Relaxed surfaces of VPO5 (Pnma)

Miller indices refer to the conventional cell with roughly a = 7.7 Å, b = 6.1 Å, c = 7.0 Å. A slab's termination, or an adsorbate's site, needn't be the most stable one. Unless it was free, the lattice is the bulk crystal's, which may come from another functional.

A (100) slab (40 O, 8 P and 8 V atoms), relaxed in r2SCAN+rVV10:
56
Lattice="6.148 0 0 0 6.9645 0 0 0 28.9102" pbc="T T F"
O 1.537 3.262 7.363
O 3.383 1.506 7.836
O 5.839 1.506 7.836
O 4.611 5.725 8.023
V 1.537 1.96 8.287
P 4.611 2.102 8.379
O 1.537 6.911 8.547
O 4.611 3.299 9.234
V 4.611 5.313 9.519
O 1.537 2.458 9.826
P 1.537 6.087 9.805
O 0.281 5.181 9.887
O 2.793 5.181 9.887
O 4.611 0.157 10.224
O 1.537 6.938 11.094
P 4.611 0.913 11.592
O 3.391 1.815 11.617
O 5.831 1.815 11.617
O 4.611 4.578 11.73
V 1.537 1.681 11.924
O 1.537 3.502 12.303
O 4.611 6.936 12.799
V 4.611 5.125 13.21
O 1.537 1.16 13.421
P 1.537 4.376 13.566
O 0.304 5.278 13.571
O 2.77 5.278 13.571
O 4.611 3.448 14.074
O 1.537 3.517 14.836
O 3.378 1.686 15.339
O 5.844 1.686 15.339
P 4.611 2.588 15.344
O 4.611 5.805 15.489
V 1.537 1.839 15.7
O 1.537 0.029 16.111
O 4.611 3.463 16.607
V 4.611 5.284 16.987
O 1.537 2.386 17.18
O 0.317 5.149 17.293
O 2.757 5.149 17.293
P 1.537 6.051 17.319
O 4.611 0.027 17.816
O 1.537 6.808 18.686
O 3.355 1.784 19.023
O 5.867 1.784 19.023
P 4.611 0.877 19.105
O 4.611 4.506 19.084
V 1.537 1.651 19.391
O 1.537 3.666 19.677
O 4.611 0.053 20.363
P 1.537 4.863 20.531
V 4.611 5.005 20.623
O 1.537 1.24 20.887
O 0.309 5.459 21.075
O 2.765 5.459 21.075
O 4.611 3.703 21.547

A (100) slab (60 O, 12 P and 12 V atoms), relaxed in r2SCAN+rVV10 with the first 36 atoms held:
84
Lattice="6.148 0 0 0 6.9645 0 0 0 36.4609" pbc="T T F"
O 0.307 5.261 13.54
O 2.767 5.261 13.54
P 1.537 4.357 13.561
O 4.611 3.458 14.08
O 1.537 3.507 14.831
P 4.611 2.607 15.349
O 3.381 1.704 15.37
O 5.841 1.704 15.37
O 4.611 5.849 15.476
V 1.537 1.825 15.731
O 1.537 0.015 16.07
O 4.611 3.497 16.615
V 4.611 5.308 16.954
O 1.537 2.367 17.21
O 0.307 5.186 17.316
O 2.767 5.186 17.316
P 1.537 6.089 17.337
O 4.611 0.025 17.855
O 1.537 6.94 18.606
P 4.611 0.875 19.124
O 3.381 1.778 19.145
O 5.841 1.778 19.145
O 4.611 4.598 19.251
V 1.537 1.657 19.507
O 1.537 3.467 19.846
O 4.611 6.949 20.391
V 4.611 5.139 20.729
O 1.537 1.116 20.985
P 1.537 4.357 21.112
O 0.307 5.261 21.091
O 2.767 5.261 21.091
O 4.611 3.458 21.63
O 1.537 3.507 22.381
O 3.381 1.704 22.92
O 5.841 1.704 22.92
P 4.611 2.607 22.9
O 1.537 3.259 7.346
O 3.382 1.5 7.811
O 5.84 1.5 7.811
O 4.611 5.72 7.997
V 1.537 1.955 8.268
P 4.611 2.096 8.353
O 1.537 6.906 8.529
O 4.611 3.293 9.207
V 4.611 5.306 9.491
O 1.537 2.451 9.807
P 1.537 6.081 9.785
O 0.28 5.174 9.865
O 2.794 5.174 9.865
O 4.611 0.15 10.2
O 1.537 6.926 11.076
P 4.611 0.905 11.567
O 3.391 1.805 11.601
O 5.831 1.805 11.601
O 4.611 4.556 11.706
V 1.537 1.666 11.917
O 1.537 3.479 12.296
O 4.611 6.922 12.774
V 4.611 5.119 13.177
O 1.537 1.142 13.412
O 4.611 5.822 23.049
V 1.537 1.845 23.284
O 1.537 0.042 23.687
O 4.611 3.485 24.165
V 4.611 5.298 24.544
O 1.537 2.408 24.755
O 0.317 5.16 24.86
O 2.757 5.16 24.86
P 1.537 6.059 24.894
O 4.611 0.038 25.385
O 1.537 6.814 26.261
O 3.354 1.79 26.596
O 5.868 1.79 26.596
P 4.611 0.884 26.676
O 4.611 4.514 26.654
V 1.537 1.659 26.97
O 1.537 3.671 27.254
O 4.611 0.058 27.932
P 1.537 4.868 28.107
V 4.611 5.009 28.193
O 1.537 1.244 28.464
O 0.308 5.465 28.65
O 2.766 5.465 28.65
O 4.611 3.705 29.114
